Relaxed crystal structures

NaSrCrH6 (F-43m), relaxed in r2SCAN:
{"group": "F-43m", "cell": {"a": 7.493}, "sites": [["Na", "4a", 0, 0, 0], ["Sr", "4b", 0.5, 0.5, 0.5], ["Cr", "4c", 0.25, 0.25, 0.25], ["H", "24g", 0.0214, 0.25, 0.25]]}

NaCrF4 (P21/c), relaxed in r2SCAN:
{"group": "P2_1/c", "cell": {"a": 5.921, "b": 4.83, "c": 5.498, "beta": 108.69}, "sites": [["Na", "2d", 0.5, 0, 0.5], ["Cr", "2a", 0, 0, 0], ["F", "4e", 0.8895, 0.284, 0.1853], ["F", "4e", 0.306, 0.151, 0.1013]]}

NaCrF3 (Cc), relaxed in r2SCAN:
{"group": "Cc", "cell": {"a": 9.985, "b": 5.665, "c": 6.077, "beta": 130.28}, "sites": [["Na", "4a", 0.283, 0.2516, 0.717], ["Cr", "4a", -0.0101, 0.2517, -0.0031], ["F", "4a", 0.9244, 0.0196, 0.6128], ["F", "4a", 0.0376, 0.5474, 0.891], ["F", "4a", 0.2399, 0.136, 0.2653]]}

NaCrH4 (P21/c), relaxed in r2SCAN:
{"group": "P2_1/c", "cell": {"a": 5.487, "b": 4.471, "c": 4.719, "beta": 96.92}, "sites": [["Na", "2d", 0.5, 0, 0.5], ["Cr", "2a", 0, 0, 0], ["H", "4e", 0.9118, 0.1954, 0.2866], ["H", "4e", 0.3041, 0.0731, 0.0619]]}

NaCrH4 (P21), relaxed in r2SCAN:
{"group": "P2_1", "cell": {"a": 4.318, "b": 4.317, "c": 6.358, "beta": 95.87}, "sites": [["Na", "2a", 0.2173, 0.308, 0.3907], ["Cr", "2a", 0.7558, -0.1079, 0.0951], ["H", "2a", 0.046, 0.1679, 0.0805], ["H", "2a", 0.481, 0.5959, 0.108], ["H", "2a", 0.6354, 0.0828, 0.3025], ["H", "2a", -0.0161, 0.7457, 0.2994]]}

NaCrH4 (P21), relaxed in r2SCAN:
{"group": "P2_1", "cell": {"a": 4.376, "b": 4.481, "c": 5.384, "beta": 92.28}, "sites": [["Na", "2a", 0.2541, 0.308, 0.4761], ["Cr", "2a", 0.2823, -0.164, 0.0488], ["H", "2a", 0.0386, 0.1319, 0.0868], ["H", "2a", 0.5637, 0.5578, 0.1802], ["H", "2a", 0.546, 0.0798, 0.1795], ["H", "2a", 0.2047, 0.7882, 0.3577]]}

Na2CrO3 (Cmc21), relaxed in r2SCAN:
{"group": "Cmc2_1", "cell": {"a": 10.721, "b": 6.378, "c": 4.774}, "sites": [["Na", "8b", 0.1657, 0.6602, 0.5], ["Cr", "4a", 0, 0.1614, 0.5383], ["O", "8b", 0.136, 0.3014, 0.4891], ["O", "4a", 0, 0.1088, 0.9203]]}

NaCrOF2 (C2/c), relaxed in r2SCAN:
{"group": "C2/c", "cell": {"a": 9.175, "b": 5.44, "c": 5.329, "beta": 124.97}, "sites": [["Na", "4e", 0, 0.2254, 0.25], ["Cr", "4c", 0.25, 0.25, 0], ["O", "4e", 0, 0.7802, 0.25], ["F", "8f", 0.2347, 0.4327, 0.3047]]}

NaCrF4 (P-421m), relaxed in r2SCAN:
{"group": "P-42_1m", "cell": {"a": 4.738, "c": 6.575}, "sites": [["Na", "2c", 0, 0.5, 0.1076], ["Cr", "2c", 0, 0.5, 0.6102], ["F", "4e", 0.1866, 0.6866, 0.8183], ["F", "4e", 0.2091, 0.7091, 0.4]]}

NaCrH4 (P21), relaxed in HSE06:
{"group": "P2_1", "cell": {"a": 4.346, "b": 4.341, "c": 6.37, "beta": 95.27}, "sites": [["Na", "2a", 0.2196, 0.308, 0.3904], ["Cr", "2a", 0.7563, -0.1134, 0.096], ["H", "2a", 0.0445, 0.1645, 0.0822], ["H", "2a", 0.4795, 0.5919, 0.1051], ["H", "2a", 0.6298, 0.0746, 0.3022], ["H", "2a", -0.0214, 0.7367, 0.2988]]}

NaCrH4 (P-421m), relaxed in r2SCAN:
{"group": "P-42_1m", "cell": {"a": 4.351, "c": 6.349}, "sites": [["Na", "2c", 0, 0.5, 0.1172], ["Cr", "2c", 0, 0.5, 0.5965], ["H", "4e", 0.1681, 0.6681, 0.8019], ["H", "4e", 0.2149, 0.7149, 0.4061]]}
